Relaxed structures from a DFT study of the aqueous equilibrium [WO2(H3SiO4)(OH)(H2O)2] ⇌ [WO3(H3SiO4)]⁻ + 2 H2O + H⁺; ligand, in any protonation state: silicate

They can include metastable forms and fragments. Learned potentials proposed many of the starting structures.

A dissolved species with 12 outer waters (31 H, 21 O, 1 Si and 1 W atoms, charge -1, singlet), relaxed in B3LYP-D4 in a continuum of water:
54
pbc="F F F"
W 0.545 1.742 0.244
O 1.18 0.082 -0.604
Si 0.886 -1.366 -1.229
O 1.023 -1.415 -2.858
O 1.909 -2.442 -0.566
O -0.678 -1.807 -0.831
O 1.603 2.863 -0.546
O -0.861 1.724 -1.3
O -1.089 0.138 1.061
O 1.348 1.391 1.782
O -0.713 2.994 1.087
H -1.322 -1.88 -1.552
H 1.712 -3.416 -0.687
H 0.535 -0.674 -3.325
H -1.231 -0.545 0.369
H -0.96 3.812 0.575
H -1.961 0.573 1.229
H -1.767 1.49 -1.053
O -0.722 -2.028 2.908
H -0.926 -1.255 2.341
H -0.74 -2.788 2.289
O -1.33 5.269 -0.222
H -1.283 4.949 -1.159
H -2.258 5.511 -0.081
O -0.996 4.074 -2.631
H -0.963 3.184 -2.186
H -1.766 4.036 -3.218
O -0.469 3.569 3.755
H -1.367 3.809 4.023
H -0.547 3.364 2.792
O 4.17 0.876 1.308
H 3.259 1.19 1.47
H 4.071 -0.103 1.346
O -0.88 -4.019 0.837
H -0.938 -3.254 0.222
H -1.767 -4.41 0.844
O -0.315 0.701 -3.729
H -0.551 1.093 -2.841
H -1.164 0.507 -4.155
O 0.431 -4.115 -3.529
H 0.604 -3.152 -3.441
H -0.506 -4.178 -3.768
O 3.581 -1.858 1.59
H 2.927 -1.583 2.278
H 3.024 -2.087 0.814
O -3.128 1.825 1.638
H -2.354 2.411 1.454
H -3.758 2.009 0.924
O 1.125 -4.955 -0.954
H 0.349 -4.861 -0.36
H 0.784 -4.794 -1.864
O 1.748 -0.839 3.376
H 0.914 -1.351 3.271
H 1.584 -0.011 2.867

A dissolved species with 12 outer waters (31 H, 21 O, 1 Si and 1 W atoms, charge -1, singlet), relaxed in B3LYP-D4 in a continuum of water:
54
pbc="F F F"
W 0.345 1.136 0.747
O 1.185 -0.631 0.583
Si 1.142 -1.856 -0.48
O 1.405 -1.253 -1.998
O 2.311 -2.949 -0.19
O -0.365 -2.502 -0.381
O 1.78 2.139 0.583
O 0.033 0.864 -1.256
O -1.54 -0.352 0.798
O 0.119 1.025 2.502
O -1.049 2.495 0.585
H -0.687 -3.097 -1.115
H 2.295 -3.284 0.748
H 0.915 -0.375 -2.017
H -1.433 -1.152 0.239
H -1.063 3.026 -0.247
H -2.42 0.046 0.649
H -0.833 1.062 -1.665
O -2.39 0.832 3.665
H -2.961 1.08 2.91
H -1.479 0.932 3.302
O -2.224 -1.908 3.864
H -2.581 -2.282 3.044
H -2.375 -0.932 3.78
O -3.518 1.527 1.129
H -4.258 1.967 0.686
H -2.704 2.038 0.891
O 4.013 -0.795 -2.881
H 4.284 -1.618 -3.314
H 3.098 -0.973 -2.57
O -1.149 -4.051 -2.426
H -0.581 -3.67 -3.142
H -2.061 -3.86 -2.694
O 2.046 -3.568 2.42
H 1.478 -2.862 2.829
H 1.57 -4.397 2.579
O 3.271 2.928 2.783
H 2.748 2.661 1.994
H 3.892 3.591 2.447
O 0.539 -1.612 3.61
H 0.53 -0.729 3.188
H -0.419 -1.825 3.707
O 0.655 -2.876 -4.122
H 0.29 -2.338 -4.841
H 0.959 -2.228 -3.445
O -0.945 4.021 -1.717
H 0.046 4.029 -1.768
H -1.22 4.946 -1.625
O -2.337 1.774 -2.507
H -1.932 2.659 -2.37
H -2.313 1.632 -3.465
O 1.767 3.775 -1.678
H 2.266 4.581 -1.473
H 1.856 3.209 -0.877

A dissolved species with 12 outer waters (31 H, 21 O, 1 Si and 1 W atoms, charge -1, singlet), relaxed in B3LYP-D4 in a continuum of water:
54
pbc="F F F"
W 0.191 0.737 -0.986
O -0.899 -0.786 -0.417
Si -1.874 -1.335 0.753
O -3.442 -1.354 0.264
O -1.663 -0.317 2.029
O -1.524 -2.883 1.144
O -0.544 1.088 -2.518
O 1.282 2.355 -0.717
O 1.619 -0.213 -1.393
O -1.204 1.809 0.153
O 1.013 0.221 1.323
H -3.709 -0.486 -0.143
H -2.299 -0.37 2.794
H -0.584 -2.987 1.424
H 0.786 3.171 -0.498
H -1.393 1.454 1.039
H 1.784 0.8 1.54
H 0.323 0.378 1.992
O 3.71 -1.7 -3.642
H 3.39 -2.439 -3.064
H 4.319 -2.118 -4.27
O -3.704 1.154 -0.77
H -4.342 1.713 -0.303
H -2.813 1.491 -0.49
O -0.65 4.354 -0.049
H -0.587 4.802 0.807
H -0.976 3.425 0.148
O 3.622 -2.956 0.485
H 2.782 -2.886 0.991
H 3.869 -2.018 0.3
O 2.766 -3.67 -1.996
H 3.126 -4.545 -2.204
H 3.092 -3.465 -1.08
O 4.104 -0.348 -0.29
H 4.028 0.375 0.361
H 3.232 -0.316 -0.754
O -2.507 5.315 -1.856
H -3.349 5.379 -1.383
H -1.863 5.001 -1.178
O 3.142 1.886 1.211
H 3.336 2.642 1.785
H 2.571 2.231 0.479
O 1.18 -2.53 1.804
H 1.3 -2.64 2.76
H 1.211 -1.554 1.659
O -5.237 -1.812 2.352
H -4.693 -1.677 1.542
H -6.07 -1.35 2.175
O 1.594 -0.401 -4.857
H 2.354 -0.885 -4.453
H 1.671 -0.577 -5.806
O -3.464 -0.534 4.012
H -3.809 0.329 4.288
H -4.201 -0.957 3.503

A dissolved species with 12 outer waters (31 H, 21 O, 1 Si and 1 W atoms, charge -1, singlet), relaxed in B3LYP-D4 in a continuum of water:
54
pbc="F F F"
W 1.709 0.642 -0.396
O 0.466 -0.768 0.14
Si -0.811 -1.191 1.027
O -1.818 -2.199 0.207
O -1.591 0.2 1.417
O -0.268 -2 2.339
O 1.73 0.273 -2.114
O 2.568 2.368 -0.445
O 3.136 -0.21 0.227
O -0.02 1.788 -0.312
O 1.494 1.153 1.943
H -2.046 -1.911 -0.721
H -2.542 0.158 1.705
H -0.926 -2.447 2.938
H 2.028 3.189 -0.429
H -0.685 1.466 0.327
H 2.314 1.565 2.333
H 0.774 1.77 2.139
O -4.171 -0.052 2.165
H -4.301 0.147 3.105
H -4.268 -1.03 2.093
O -1.769 1.511 -2.407
H -1.991 0.555 -2.379
H -1.135 1.632 -1.656
O 0.372 1.667 -4.146
H -0.476 1.674 -3.638
H 0.986 1.251 -3.503
O 5.382 0.701 1.424
H 5.89 1.199 0.765
H 4.609 0.331 0.928
O -2.165 -3.195 3.826
H -2.416 -2.668 4.601
H -2.927 -3.121 3.205
O 3.736 2.21 2.99
H 4.422 1.745 2.446
H 3.813 3.145 2.748
O -2.17 -1.291 -2.278
H -2.856 -1.692 -2.834
H -1.297 -1.532 -2.702
O 0.254 -1.806 -3.298
H 0.207 -1.466 -4.222
H 0.801 -1.136 -2.832
O -3.99 -2.784 1.788
H -4.655 -3.404 1.453
H -3.3 -2.702 1.086
O 0.129 -0.52 -5.768
H -0.757 -0.534 -6.159
H 0.177 0.335 -5.266
O 0.602 4.352 -0.387
H 0.189 3.447 -0.3
H 0.515 4.759 0.488
O 2.608 -2.074 2.331
H 1.631 -2.078 2.385
H 2.808 -1.424 1.625
